Relaxed crystal structures

HfZrO4 (Pc), relaxed in HSE06:
{"group": "Pc", "cell": {"a": 5.046, "b": 5.255, "c": 5.072, "beta": 89.77}, "sites": [["Zr", "2a", 0.267, 0.7813, 0.25], ["Hf", "2a", 0.7342, 0.2822, 0.2503], ["O", "2a", 0.0699, 0.1156, 0.1088], ["O", "2a", 0.9347, 0.6143, 0.1043], ["O", "2a", 0.5401, 0.9805, 0.0012], ["O", "2a", 0.4676, 0.4801, -0.0011]]}

Hf3Zr4GeO16 (P-42m), relaxed in HSE06:
{"group": "P-42m", "cell": {"a": 5.045, "c": 10.315}, "sites": [["Ge", "1a", 0, 0, 0], ["Hf", "1d", 0.5, 0.5, 0], ["Hf", "1c", 0, 0, 0.5], ["Hf", "1b", 0.5, 0.5, 0.5], ["Zr", "4m", 0, 0.5, 0.2485], ["O", "4n", 0.2086, 0.2086, 0.094], ["O", "4n", 0.2476, 0.2476, 0.3487], ["O", "4n", 0.2497, 0.2497, 0.5998], ["O", "4n", 0.3039, 0.3039, 0.846]]}

Hf3Zr4SiO16 (P-42m), relaxed in HSE06:
{"group": "P-42m", "cell": {"a": 5.03, "c": 10.275}, "sites": [["Si", "1a", 0, 0, 0], ["Hf", "1d", 0.5, 0.5, 0], ["Hf", "1c", 0, 0, 0.5], ["Hf", "1b", 0.5, 0.5, 0.5], ["Zr", "4m", 0, 0.5, 0.2469], ["O", "4n", 0.1953, 0.1953, 0.0895], ["O", "4n", 0.246, 0.246, 0.3473], ["O", "4n", 0.2502, 0.2502, 0.6], ["O", "4n", 0.3104, 0.3104, 0.8455]]}

Y2Zr2O7 (Fd-3m), relaxed in HSE06:
{"group": "Fd-3m", "origin": 2, "cell": {"a": 10.468}, "sites": [["Zr", "16c", 0, 0, 0], ["Y", "16d", 0.5, 0.5, 0.5], ["O", "48f", 0.3395, 0.125, 0.125], ["O", "8b", 0.375, 0.375, 0.375]]}

Hf7Zr8GeO32 (I-42m), relaxed in HSE06:
{"group": "I-42m", "cell": {"a": 10.164, "c": 10.194}, "sites": [["Ge", "2a", 0, 0, 0], ["Hf", "2b", 0, 0, 0.5], ["Hf", "4c", 0, 0.5, 0], ["Hf", "8i", 0.2504, 0.2504, -0.0048], ["Zr", "16j", -0.005, 0.2506, 0.2509], ["O", "8i", 0.1025, 0.1025, 0.0993], ["O", "8i", 0.1359, 0.1359, 0.3526], ["O", "8i", 0.1176, 0.1176, 0.6056], ["O", "8i", 0.1502, 0.1502, 0.848], ["O", "16j", 0.354, 0.136, 0.1382], ["O", "16j", 0.3821, 0.1094, 0.3864]]}

Hf7Zr8GeO32 (P-42m), no spin, relaxed in HSE06:
{"group": "P-42m", "cell": {"a": 5.057, "c": 20.68}, "sites": [["Ge", "1a", 0, 0, 0], ["Hf", "1d", 0.5, 0.5, 0], ["Hf", "1c", 0, 0, 0.5], ["Hf", "1b", 0.5, 0.5, 0.5], ["Hf", "2g", 0, 0, 0.2503], ["Hf", "2h", 0.5, 0.5, 0.2471], ["Zr", "4m", 0, 0.5, 0.1236], ["Zr", "4m", 0, 0.5, 0.3744], ["O", "4n", 0.2078, 0.2078, 0.0471], ["O", "4n", 0.252, 0.252, 0.1736], ["O", "4n", 0.2528, 0.2528, 0.2986], ["O", "4n", 0.2494, 0.2494, 0.4245], ["O", "4n", 0.2504, 0.2504, 0.5498], ["O", "4n", 0.2461, 0.2461, 0.6758], ["O", "4n", 0.2466, 0.2466, 0.8011], ["O", "4n", 0.3041, 0.3041, 0.9236]]}

Hf3Zr4GeO16 (P1), relaxed in HSE06:
{"group": "P1", "cell": {"a": 10.218, "b": 5.105, "c": 5.337, "alpha": 89.15, "beta": 98.8, "gamma": 88.64}, "sites": [["Ge", "1a", 0.1191, 0.0383, 0.1944], ["Hf", "1a", 0.1353, 0.4533, 0.7338], ["Hf", "1a", 0.6337, 0.0467, 0.2131], ["Hf", "1a", 0.6344, 0.4688, 0.7079], ["Zr", "1a", 0.3552, 0.5571, 0.2939], ["Zr", "1a", 0.3625, 0.9771, 0.792], ["Zr", "1a", 0.8673, 0.5315, 0.2885], ["Zr", "1a", 0.8603, 0.9549, 0.7868], ["O", "1a", 0.0424, 0.2887, 0.3705], ["O", "1a", 0.528, 0.3202, 0.371], ["O", "1a", 0.4716, 0.8162, 0.1337], ["O", "1a", 0.979, 0.8074, 0.1406], ["O", "1a", 0.4716, 0.7166, 0.6284], ["O", "1a", 0.9678, 0.675, 0.6343], ["O", "1a", 0.0295, 0.1726, 0.8775], ["O", "1a", 0.5305, 0.2035, 0.8744], ["O", "1a", 0.2213, 0.8316, 0.4424], ["O", "1a", 0.7272, 0.7549, 0.4716], ["O", "1a", 0.2551, 0.2365, 0.0777], ["O", "1a", 0.7753, 0.2512, 0.0299], ["O", "1a", 0.2933, 0.3196, 0.5931], ["O", "1a", 0.7743, 0.2471, 0.5276], ["O", "1a", 0.2294, 0.7364, 0.9593], ["O", "1a", 0.7308, 0.743, 0.9758]]}

Hf3Zr4GeO16 (P-4), relaxed in HSE06:
{"group": "P-4", "cell": {"a": 5.046, "c": 10.306}, "sites": [["Ge", "1a", 0, 0, 0], ["Hf", "1c", 0.5, 0.5, 0], ["Zr", "1b", 0, 0, 0.5], ["Zr", "1d", 0.5, 0.5, 0.5], ["Hf", "2g", 0, 0.5, 0.2481], ["Zr", "2g", 0, 0.5, 0.7516], ["O", "4h", 0.2061, 0.2107, 0.0945], ["O", "4h", 0.2479, 0.2478, 0.3484], ["O", "4h", 0.2511, 0.248, 0.6009], ["O", "4h", 0.3032, 0.3036, 0.8464]]}
